Relaxed structures: Ia-3 Lu2O3(100) on P4/nmm SnO(001)

1 cell of Lu2O3(100) on 8 of SnO(001), with [010] along [110]; the film is strained by +4.9% and +4.9% in the plane and −5.5% along its normal. The learned potential PET-MAD placed the film on the substrate, for up to three pairs of terminations. DFT then relaxed up to 6 Å on each side of the interface, with the rest of the substrate held and the rest of the film rigid, and the same atoms of each slab alone.

The strained slab of Ia-3 Lu2O3(100) alone (64 Lu and 96 O atoms), relaxed in r2SCAN+rVV10:
160
Lattice="7.5945 7.5945 0 -7.5945 7.5945 0 0 0 34.56" pbc="T T F"
O -3.691 9.519 6.604
O -0.085 9.504 6.603
Lu -1.887 9.51 7.61
Lu -5.27 9.304 7.79
Lu 1.495 9.717 7.788
Lu -1.888 1.916 8.124
O 0.258 2.309 8.405
O 3.561 9.118 8.406
O -5.588 7.49 8.718
O -1.965 7.562 8.692
O -1.81 11.458 8.693
O 1.812 11.53 8.718
O -2.075 3.536 9.313
O 5.895 7.89 9.312
O 0.183 9.421 9.396
O -3.958 9.598 9.398
Lu -3.746 7.532 9.891
Lu -0.029 11.487 9.892
Lu -7.243 7.784 10.011
Lu 3.467 11.235 10.011
Lu -0.076 3.677 10.08
Lu -0.436 7.572 10.088
Lu 3.896 7.748 10.079
Lu -3.339 11.447 10.089
O 1.987 3.809 10.848
O 1.833 7.616 10.849
O -3.724 5.559 10.902
O -0.051 13.46 10.901
O -0.237 5.616 11.21
O 4.056 5.809 11.209
O -0.248 2.001 11.287
O 4.068 9.423 11.287
O -2.052 7.914 11.371
O -1.723 11.104 11.371
O -5.606 7.799 11.503
O 1.83 11.219 11.504
Lu 1.91 5.712 11.999
Lu -5.684 5.712 12.129
Lu 1.688 2.163 12.425
Lu -2.179 5.953 12.425
Lu 2.133 9.261 12.426
Lu -1.596 13.065 12.425
Lu -1.887 1.915 12.783
Lu -1.887 9.509 12.826
O -1.771 4.034 13.426
O 5.59 7.389 13.426
O -4.002 9.397 13.423
O 0.227 9.621 13.425
O 1.831 4.111 13.606
O -4.094 5.806 13.605
O 1.991 7.312 13.606
O 0.318 13.212 13.605
O 0.072 1.786 13.995
O -1.763 7.538 13.995
O 3.749 9.638 13.997
O -2.009 11.48 13.994
Lu 0.012 3.813 14.86
Lu -3.552 4.058 14.861
Lu -3.785 7.612 14.862
Lu 3.81 7.611 14.861
Lu 0.246 7.853 14.861
Lu -4.018 11.164 14.861
Lu 0.012 11.408 14.862
Lu -0.222 14.962 14.861
O 3.869 5.583 15.729
O -0.044 5.84 15.727
O -5.806 7.684 15.727
O 2.034 11.334 15.728
O -1.806 3.515 16.116
O 5.626 7.91 16.115
O -3.477 9.416 16.119
O -0.297 9.602 16.118
O 1.792 3.592 16.297
O -3.569 5.823 16.299
O 2.025 7.832 16.296
O -0.204 13.196 16.3
Lu -5.684 5.711 16.948
Lu 1.911 5.712 16.939
Lu -1.632 5.463 17.276
Lu 5.454 5.961 17.278
Lu -5.43 9.262 17.283
Lu 1.657 9.758 17.281
Lu -1.887 1.915 17.613
Lu -1.886 9.509 17.621
O 0.227 2.026 18.262
O -2.004 7.389 18.263
O 3.593 9.397 18.261
O -1.771 11.629 18.264
O 0.318 5.617 18.442
O 3.501 5.806 18.442
O -5.604 7.312 18.443
O 1.831 11.705 18.444
O -2.009 3.886 18.831
O 5.831 7.538 18.832
O 0.072 9.381 18.832
O -3.845 9.638 18.834
Lu 0.246 0.259 19.698
Lu 0.012 3.814 19.699
Lu 4.043 4.058 19.699
Lu -0.222 7.368 19.698
Lu -3.785 7.611 19.698
Lu 3.81 7.612 19.699
Lu 3.576 11.164 19.698
Lu 0.012 11.408 19.697
O 2.034 3.74 20.565
O -3.726 5.583 20.566
O 1.788 7.684 20.565
O -0.044 13.434 20.564
O -0.297 2.008 20.955
O -1.968 7.91 20.952
O 4.117 9.416 20.956
O -1.806 11.109 20.953
O -0.204 5.602 21.137
O 4.026 5.823 21.136
O -5.569 7.832 21.133
O 1.792 11.186 21.134
Lu -5.685 5.712 21.805
Lu 1.909 5.713 21.76
Lu 1.629 2.152 22.154
Lu -2.106 5.957 22.163
Lu 2.188 9.274 22.156
Lu -1.667 13.065 22.16
Lu -1.888 1.915 22.446
Lu -1.887 9.512 22.571
O -1.8 4 23.086
O 5.617 7.425 23.089
O 1.757 4.117 23.225
O 2.058 7.307 23.227
O -4.048 5.804 23.326
O 0.272 13.218 23.325
O -4.031 9.402 23.381
O 0.258 9.621 23.38
O 0.084 1.752 23.688
O -1.792 7.608 23.744
O 3.734 9.673 23.688
O -1.982 11.418 23.741
Lu 3.375 3.764 24.526
Lu -3.858 7.496 24.547
Lu 0.436 7.663 24.528
Lu 0.08 11.528 24.548
Lu -3.453 3.974 24.611
Lu 7.267 7.454 24.613
Lu 0.056 3.715 24.731
Lu 3.756 7.709 24.73
O 3.988 5.631 25.207
O -0.173 5.793 25.205
O -5.868 7.385 25.326
O 2.091 11.643 25.326
O -1.8 3.651 25.917
O 1.839 3.745 25.945
O 1.974 7.684 25.947
O 5.612 7.776 25.916
O -3.527 6.117 26.254
O -0.248 12.915 26.251
Lu -5.687 5.717 26.486
Lu -1.482 5.494 26.832
Lu 5.294 5.935 26.832
Lu 1.905 5.716 27.048
O 0.082 5.742 28.045
O 3.728 5.697 28.047

The interface (64 Lu, 176 O and 80 Sn atoms), relaxed in r2SCAN+rVV10:
320
Lattice="7.5945 7.5945 0 -7.5945 7.5945 0 0 0 60.48" pbc="T T F"
Sn -0.005 1.901 7.877
Sn -3.802 5.698 7.877
Sn -0.005 5.698 7.877
Sn 3.792 5.698 7.877
Sn -3.802 9.496 7.877
Sn -0.005 9.496 7.877
Sn 3.792 9.496 7.877
Sn -0.005 13.293 7.877
O 1.893 1.902 9.04
O -0.006 3.801 9.039
O 3.792 3.801 9.039
O -1.905 5.699 9.04
O 1.892 5.699 9.04
O 5.69 5.699 9.04
O -3.803 7.598 9.039
O -0.006 7.598 9.039
O 3.792 7.598 9.039
O 7.589 7.598 9.039
O -1.905 9.496 9.04
O 1.893 9.496 9.04
O 5.69 9.496 9.04
O -0.006 11.395 9.039
O 3.792 11.395 9.039
O 1.893 13.294 9.04
Sn -1.903 3.801 10.192
Sn 1.894 3.801 10.192
Sn -5.7 7.598 10.192
Sn -1.903 7.598 10.192
Sn 1.894 7.598 10.192
Sn 5.691 7.598 10.192
Sn -1.903 11.395 10.192
Sn 1.894 11.395 10.192
Sn 0 1.899 12.783
Sn -3.797 5.696 12.783
Sn 0 5.696 12.783
Sn 3.797 5.696 12.783
Sn -3.797 9.493 12.783
Sn 0 9.493 12.783
Sn 3.797 9.493 12.783
Sn 0 13.29 12.783
O 0 0 13.935
O -1.899 1.899 13.935
O 1.899 1.899 13.935
O -3.797 3.797 13.935
O 0 3.797 13.935
O 3.797 3.797 13.935
O -5.696 5.696 13.935
O -1.899 5.696 13.935
O 1.899 5.696 13.935
O 5.696 5.696 13.935
O -3.797 7.594 13.935
O 0 7.594 13.935
O 3.797 7.594 13.935
O -1.899 9.493 13.935
O 1.899 9.493 13.935
O 0 11.392 13.935
Sn -1.899 3.797 15.086
Sn 1.899 3.797 15.086
Sn -5.696 7.594 15.086
Sn -1.899 7.594 15.086
Sn 1.899 7.594 15.086
Sn 5.696 7.594 15.086
Sn -1.899 11.392 15.086
Sn 1.899 11.392 15.086
Sn 0 1.899 17.554
Sn -3.797 5.696 17.554
Sn 0 5.696 17.554
Sn 3.797 5.696 17.554
Sn -3.797 9.493 17.554
Sn 0 9.493 17.554
Sn 3.797 9.493 17.554
Sn 0 13.29 17.554
O 0 0 18.706
O -1.899 1.899 18.706
O 1.899 1.899 18.706
O -3.797 3.797 18.706
O 0 3.797 18.706
O 3.797 3.797 18.706
O -5.696 5.696 18.706
O -1.899 5.696 18.706
O 1.899 5.696 18.706
O 5.696 5.696 18.706
O -3.797 7.594 18.706
O 0 7.594 18.706
O 3.797 7.594 18.706
O -1.899 9.493 18.706
O 1.899 9.493 18.706
O 0 11.392 18.706
Sn -1.899 3.797 19.857
Sn 1.899 3.797 19.857
Sn -5.696 7.594 19.857
Sn -1.899 7.594 19.857
Sn 1.899 7.594 19.857
Sn 5.696 7.594 19.857
Sn -1.899 11.392 19.857
Sn 1.899 11.392 19.857
Sn 0 1.899 22.325
Sn -3.797 5.696 22.325
Sn 0 5.696 22.325
Sn 3.797 5.696 22.325
Sn -3.797 9.493 22.325
Sn 0 9.493 22.325
Sn 3.797 9.493 22.325
Sn 0 13.29 22.325
O 0 0 23.476
O -1.899 1.899 23.476
O 1.899 1.899 23.476
O -3.797 3.797 23.476
O 0 3.797 23.476
O 3.797 3.797 23.476
O -5.696 5.696 23.476
O -1.899 5.696 23.476
O 1.899 5.696 23.476
O 5.696 5.696 23.476
O -3.797 7.594 23.476
O 0 7.594 23.476
O 3.797 7.594 23.476
O -1.899 9.493 23.476
O 1.899 9.493 23.476
O 0 11.392 23.476
Sn -1.899 3.797 24.628
Sn 1.899 3.797 24.628
Sn -5.696 7.594 24.628
Sn -1.899 7.594 24.628
Sn 1.899 7.594 24.628
Sn 5.696 7.594 24.628
Sn -1.899 11.392 24.628
Sn 1.899 11.392 24.628
Sn -3.712 5.691 27.15
Sn 3.817 9.617 27.112
Sn 0.131 1.858 27.178
Sn 3.72 5.714 27.223
Sn -3.768 9.378 27.239
Sn -0.132 9.603 27.248
Sn -0.061 13.281 27.197
Sn 0.106 5.734 27.261
O 1.918 13.088 28.011
O -1.804 1.921 28.182
O 0.208 3.728 28.31
O 3.705 3.795 28.252
O -3.561 7.468 28.255
O 3.708 7.807 28.299
O 1.834 9.702 28.271
O -3.674 3.802 28.423
O -1.682 5.593 28.43
O 5.5 5.808 28.429
O 0.026 7.712 28.378
O -5.597 9.313 28.449
O -0.042 15.094 28.44
O 1.918 5.836 28.548
O -1.95 9.543 28.476
O -0.134 11.514 28.492
Sn 1.91 11.512 29.346
Sn 5.58 7.688 29.435
Sn -1.743 3.732 29.451
Sn 1.891 7.8 29.472
Sn 1.973 3.748 29.552
Sn -1.894 7.564 29.56
Sn -2.033 11.448 29.641
Sn -6.016 7.723 29.767
O 0.556 1.54 30.882
Lu -1.244 1.706 32.177
Lu -5.153 5.633 32.21
Lu 2.234 9.548 32.461
Lu -5.525 9.649 32.502
O 4.42 9.907 32.875
O -5.693 7.396 33.041
O 0.251 9.425 32.98
O 2.189 4.059 33.069
O -3.382 5.76 33.094
O 6.111 7.611 33.192
O -1.692 11.925 33.183
O 2.07 11.523 33.358
O 0.268 2.114 33.64
O -3.758 9.444 33.595
O 2.4 7.92 33.68
Lu -0.104 11.254 34.229
Lu -3.419 11.521 34.199
Lu -3.427 3.938 34.4
Lu -3.717 7.512 34.424
Lu 0.382 7.906 34.439
Lu 4.391 7.888 34.449
Lu -7.343 7.615 34.513
Lu 0.708 4.053 34.552
O -1.441 3.867 35.256
O 4.054 5.926 35.309
O -1.694 7.765 35.276
O 0.401 13.21 35.29
O 0.553 5.94 35.631
O -5.488 7.962 35.706
O 0.606 9.508 35.713
O 3.852 9.735 35.658
O 2.307 3.593 35.762
O -1.711 11.227 35.828
O -3.662 5.681 35.85
O 6.108 7.869 35.925
Lu -1.561 5.817 36.479
Lu -1.586 13.308 36.499
Lu 2.526 5.543 36.821
Lu -5.625 6.023 36.843
Lu -1.33 9.352 36.844
Lu -1.833 2.251 36.852
Lu -5.354 9.569 37.19
Lu 2.229 9.599 37.167
O 0.114 1.871 37.825
O 2.112 7.458 37.828
O -3.252 9.69 37.827
O 2.344 11.698 37.828
O -1.648 4.18 38.008
O 4.434 5.687 38.007
O -1.488 7.381 38.008
O 0.022 13.47 38.007
O 2.107 3.955 38.396
O -5.242 7.607 38.397
O 4.188 9.45 38.397
O 0.27 9.707 38.399
Lu 0.098 3.639 39.263
Lu -3.467 3.882 39.262
Lu 3.894 7.437 39.263
Lu -7.264 7.681 39.264
Lu 0.331 7.68 39.263
Lu -3.233 7.923 39.263
Lu -3.467 11.477 39.264
Lu 0.564 11.721 39.264
O 0.39 5.652 40.13
O -3.523 5.909 40.129
O 5.904 7.753 40.129
O -1.445 11.404 40.13
O 0.639 1.891 40.521
O 2.147 7.98 40.517
O -3.775 9.672 40.52
O 2.31 11.179 40.518
O -1.687 3.661 40.699
O 3.912 5.671 40.702
O -1.454 7.901 40.698
O 0.547 13.487 40.701
Lu -1.567 5.782 41.341
Lu -1.568 13.375 41.35
Lu -1.314 1.737 41.685
Lu -5.111 5.532 41.678
Lu 1.975 6.031 41.68
Lu -1.822 9.827 41.683
Lu -5.365 9.578 42.023
Lu 2.229 9.579 42.015
O 2.344 4.103 42.666
O -5.483 7.458 42.665
O 0.114 9.466 42.663
O 4.343 9.69 42.664
O -3.16 5.687 42.844
O 0.022 5.875 42.844
O 6.106 7.381 42.845
O -1.648 11.774 42.846
O 0.27 2.113 43.236
O 2.352 7.607 43.234
O -3.407 9.45 43.234
O 2.107 11.549 43.233
Lu -3.467 3.883 44.101
Lu 0.564 4.127 44.101
Lu -3.7 7.437 44.1
Lu -7.264 7.68 44.1
Lu 0.331 7.681 44.101
Lu 4.361 7.923 44.101
Lu 0.098 11.234 44.1
Lu -3.467 11.477 44.1
O -1.445 3.809 44.967
O 4.072 5.909 44.966
O -1.691 7.753 44.967
O 0.39 13.247 44.968
O 2.31 3.584 45.355
O -5.447 7.98 45.354
O 0.639 9.485 45.358
O 3.819 9.672 45.357
O -3.682 5.671 45.539
O 0.547 5.893 45.538
O 6.141 7.901 45.535
O -1.686 11.255 45.536
Lu -1.577 5.793 46.207
Lu -1.576 13.354 46.223
Lu 2.488 5.524 46.548
Lu -5.609 5.994 46.539
Lu -1.857 2.223 46.551
Lu -1.318 9.337 46.556
Lu -5.369 9.533 46.902
Lu 2.242 9.669 46.888
O 2.143 7.506 47.463
O -3.273 9.678 47.542
O -1.658 4.169 47.639
O 2.387 11.739 47.558
O -1.452 7.392 47.705
O 0.034 13.439 47.687
O 0.104 1.801 47.754
O 4.397 5.626 47.787
O -5.237 7.569 48.117
O 4.229 9.43 48.069
O 0.246 9.765 48.096
O 2.096 3.876 48.161
Lu -0.064 3.682 48.871
Lu 0.428 7.763 48.939
Lu -7.309 7.452 48.968
Lu 3.862 7.537 48.957
Lu -3.227 7.768 49.008
Lu -3.543 11.377 49.03
Lu 0.809 11.672 49.212
Lu -3.465 3.836 49.279
O 0.38 5.651 49.657
O 5.85 7.445 49.763
O -3.204 5.889 49.905
O 2.371 10.892 50.199
O -1.337 11.343 50.168
O 2.183 7.708 50.252
O -3.59 9.536 50.335
O -1.514 3.655 50.384
O -1.229 7.952 50.439
O 0.445 13.525 50.444
O 3.875 5.243 50.729
Lu -1.573 13.357 50.908
Lu -1.306 5.673 51.037
Lu 1.853 5.935 51.203
Lu -1.841 9.665 51.261
O 0.231 5.872 52.428

The strained slab of Ia-3 Lu2O3(100) alone (64 Lu and 96 O atoms), relaxed in r2SCAN+rVV10:
160
Lattice="7.5945 7.5945 0 -7.5945 7.5945 0 0 0 34.56" pbc="T T F"
O 0.454 1.922 6.632
Lu -1.164 1.874 7.839
Lu -5.119 5.705 7.824
Lu 2 2.1 8.001
Lu 2.291 9.623 8.158
O 4.409 10.189 8.293
O 2.207 4.106 8.642
O -5.701 7.432 8.594
O 0.296 9.462 8.593
O -3.372 5.853 8.692
O 6.102 7.719 8.801
O -1.67 11.99 8.809
O 2.052 11.622 8.933
O -3.737 9.476 9.14
O 2.459 7.977 9.302
O 0.323 2.139 9.361
Lu -3.425 11.527 9.747
Lu -0.103 11.302 9.835
Lu -3.376 4.019 10.003
Lu -3.693 7.604 10.022
Lu 0.77 4.09 10.148
Lu -7.331 7.65 10.102
Lu 0.413 7.935 10.052
Lu 4.44 7.852 10.095
O -1.411 3.924 10.833
O 4.087 5.934 10.918
O -1.657 7.807 10.873
O 0.432 13.239 10.894
O 0.592 5.981 11.242
O 3.897 9.78 11.211
O -5.458 7.987 11.298
O 0.653 9.531 11.316
O 2.368 3.627 11.359
O -3.624 5.722 11.448
O -1.67 11.246 11.441
O 6.133 7.882 11.549
Lu -1.524 5.857 12.078
Lu -1.545 13.313 12.107
Lu -1.79 2.285 12.441
Lu 2.564 5.565 12.429
Lu -5.591 6.056 12.435
Lu -1.289 9.384 12.449
Lu -5.317 9.598 12.779
Lu 2.268 9.63 12.762
O 0.153 1.9 13.423
O 2.151 7.487 13.426
O -3.213 9.719 13.425
O 2.383 11.726 13.426
O -1.609 4.209 13.607
O 4.473 5.715 13.605
O -1.449 7.41 13.606
O 0.061 13.498 13.605
O 2.146 3.983 13.994
O -5.203 7.635 13.995
O 4.227 9.479 13.995
O 0.309 9.736 13.997
Lu 0.137 3.668 14.861
Lu -3.428 3.911 14.861
Lu 3.933 7.466 14.861
Lu -7.225 7.709 14.862
Lu 0.37 7.709 14.861
Lu -3.194 7.951 14.861
Lu -3.428 11.506 14.862
Lu 0.603 11.75 14.861
O 0.429 5.681 15.729
O -3.484 5.937 15.727
O 5.943 7.782 15.727
O -1.406 11.432 15.728
O 0.678 1.919 16.119
O 2.186 8.008 16.115
O -3.736 9.7 16.118
O 2.349 11.207 16.116
O -1.648 3.69 16.297
O 3.951 5.699 16.3
O -1.415 7.929 16.296
O 0.586 13.515 16.299
Lu -1.528 5.81 16.939
Lu -1.529 13.403 16.948
Lu -1.275 1.765 17.283
Lu -5.072 5.561 17.276
Lu 2.014 6.059 17.278
Lu -1.783 9.855 17.281
Lu -5.326 9.607 17.621
Lu 2.268 9.607 17.613
O 2.383 4.132 18.264
O -5.444 7.487 18.263
O 0.153 9.494 18.261
O 4.382 9.719 18.262
O -3.121 5.715 18.442
O 0.061 5.904 18.442
O 6.145 7.41 18.443
O -1.609 11.803 18.444
O 0.309 2.141 18.834
O 2.391 7.635 18.832
O -3.368 9.479 18.832
O 2.146 11.578 18.831
Lu -3.428 3.911 19.699
Lu 0.603 4.155 19.699
Lu -3.661 7.465 19.698
Lu -7.225 7.709 19.698
Lu 0.37 7.709 19.699
Lu 4.4 7.951 19.699
Lu 0.137 11.262 19.698
Lu -3.428 11.505 19.698
O -1.406 3.838 20.565
O 4.111 5.937 20.564
O -1.652 7.782 20.565
O 0.429 13.275 20.566
O 2.349 3.613 20.953
O -5.408 8.008 20.952
O 0.678 9.514 20.956
O 3.858 9.7 20.955
O -3.643 5.699 21.137
O 0.586 5.921 21.136
O 6.18 7.929 21.133
O -1.647 11.284 21.134
Lu -1.538 5.822 21.805
Lu -1.537 13.383 21.821
Lu -1.818 2.252 22.149
Lu 2.527 5.552 22.146
Lu -5.57 6.022 22.137
Lu -1.279 9.366 22.154
Lu -5.33 9.561 22.5
Lu 2.28 9.697 22.486
O 2.182 7.534 23.061
O -3.234 9.707 23.14
O -1.619 4.197 23.237
O 2.426 11.768 23.156
O -1.413 7.421 23.303
O 0.073 13.467 23.285
O 0.143 1.829 23.352
O 4.436 5.655 23.385
O -5.198 7.598 23.715
O 4.268 9.458 23.667
O 0.285 9.794 23.695
O 2.135 3.905 23.759
Lu -0.025 3.711 24.47
Lu 0.467 7.792 24.537
Lu -7.27 7.48 24.566
Lu 3.901 7.566 24.555
Lu -3.188 7.796 24.606
Lu -3.504 11.405 24.628
Lu 0.848 11.701 24.81
Lu -3.426 3.865 24.877
O 0.419 5.679 25.255
O 5.889 7.473 25.361
O -3.165 5.917 25.503
O 2.41 10.921 25.797
O -1.298 11.372 25.766
O 2.222 7.736 25.85
O -3.551 9.565 25.933
O -1.475 3.683 25.982
O -1.19 7.98 26.037
O 0.484 13.554 26.042
O 3.914 5.271 26.328
Lu -1.534 13.386 26.506
Lu -1.267 5.702 26.635
Lu 1.892 5.964 26.801
Lu -1.802 9.694 26.859
O 0.27 5.901 28.026
